Relaxed crystal structures

SrMgAl (Pnma), relaxed in r2SCAN:
{"group": "Pnma", "cell": {"a": 8.13, "b": 4.949, "c": 8.607}, "sites": [["Sr", "4c", 0.0045, 0.25, 0.6923], ["Mg", "4c", 0.162, 0.25, 0.0718], ["Al", "4c", 0.2956, 0.25, 0.3975]]}

SrMgAl (Imm2), relaxed in r2SCAN:
{"group": "Imm2", "cell": {"a": 5.051, "b": 7.95, "c": 8.573}, "sites": [["Sr", "2a", 0, 0, 0.555], ["Sr", "2b", 0, 0.5, 0.4715], ["Al", "4d", 0, 0.1802, 0.1825], ["Mg", "4d", 0, 0.2962, 0.8524]]}

SrCaAl (Pnma), relaxed in r2SCAN:
{"group": "Pnma", "cell": {"a": 8.025, "b": 5.243, "c": 9.971}, "sites": [["Sr", "4c", 0.0281, 0.25, 0.686], ["Ca", "4c", 0.154, 0.25, 0.0655], ["Al", "4c", 0.2553, 0.25, 0.3829]]}

Sr2Ca3Al3 (I4cm), relaxed in r2SCAN:
{"group": "I4cm", "cell": {"a": 8.3, "c": 15.769}, "sites": [["Ca", "4a", 0, 0, 0], ["Al", "4a", 0, 0, 0.2748], ["Al", "8c", 0.3916, 0.8916, 0.006], ["Sr", "8c", 0.18, 0.68, 0.1572], ["Ca", "8c", 0.1779, 0.6779, 0.8708]]}

SrCaAl2 (Amm2), relaxed in r2SCAN:
{"group": "Amm2", "cell": {"a": 4.482, "b": 4.707, "c": 11.892}, "sites": [["Sr", "2a", 0, 0, 0.143], ["Ca", "2b", 0.5, 0, 0.859], ["Al", "2a", 0, 0, 0.4347], ["Al", "2b", 0.5, 0, 0.552]]}

Sr2Ca2Al5 (P63/mmc), relaxed in r2SCAN:
{"group": "P6_3/mmc", "cell": {"a": 5.693, "c": 17.462}, "sites": [["Ca", "4e", 0, 0, 0.1514], ["Sr", "4f", "1/3", "2/3", 0.9336], ["Al", "4f", "1/3", "2/3", 0.127], ["Al", "6h", 0.5044, 0.0088, 0.25]]}

Sr3Ca2Al6 (P-6m2), relaxed in r2SCAN:
{"group": "P-6m2", "cell": {"a": 5.7, "c": 10.724}, "sites": [["Al", "3j", 0.5046, 0.4954, 0], ["Ca", "2g", 0, 0, 0.1674], ["Al", "2h", "1/3", "2/3", 0.1957], ["Sr", "2i", "2/3", "1/3", 0.3072], ["Sr", "1d", "1/3", "2/3", 0.5], ["Al", "1b", 0, 0, 0.5]]}

Sr4Ca5Al8 (P-6m2), relaxed in r2SCAN:
{"group": "P-6m2", "cell": {"a": 5.639, "c": 17.852}, "sites": [["Al", "3j", 0.504, 0.496, 0], ["Ca", "2g", 0, 0, 0.0999], ["Al", "2h", "1/3", "2/3", 0.1197], ["Sr", "2i", "2/3", "1/3", 0.1822], ["Ca", "2h", "1/3", "2/3", 0.2997], ["Al", "2g", 0, 0, 0.2927], ["Sr", "2i", "2/3", "1/3", 0.3961], ["Ca", "1b", 0, 0, 0.5], ["Al", "1d", "1/3", "2/3", 0.5]]}

Sr3Ca4Al7 (R-3m), relaxed in r2SCAN:
{"group": "R-3m", "cell": {"a": 5.639, "c": 42.481}, "sites": [["Al", "9e", 0.5, 0, 0], ["Ca", "6c", 0, 0, 0.042], ["Al", "6c", 0, 0, 0.7173], ["Sr", "6c", 0, 0, 0.4103], ["Ca", "6c", 0, 0, 0.7935], ["Al", "6c", 0, 0, 0.1228], ["Sr", "3b", 0, 0, 0.5]]}

SrMgAl (P-62m), relaxed in r2SCAN:
{"group": "P-62m", "cell": {"a": 7.978, "c": 4.741}, "sites": [["Sr", "3f", 0.5789, 0, 0], ["Mg", "3g", 0.2339, 0, 0.5], ["Al", "1a", 0, 0, 0], ["Al", "2d", "1/3", "2/3", 0.5]]}

Sr5Ca2Al7 (R-3m), relaxed in r2SCAN:
{"group": "R-3m", "cell": {"a": 5.71, "c": 43.233}, "sites": [["Al", "9e", 0.5, 0, 0], ["Ca", "6c", 0, 0, 0.0413], ["Al", "6c", 0, 0, 0.7161], ["Sr", "6c", 0, 0, 0.4092], ["Sr", "6c", 0, 0, 0.7933], ["Al", "6c", 0, 0, 0.1204], ["Sr", "3b", 0, 0, 0.5]]}
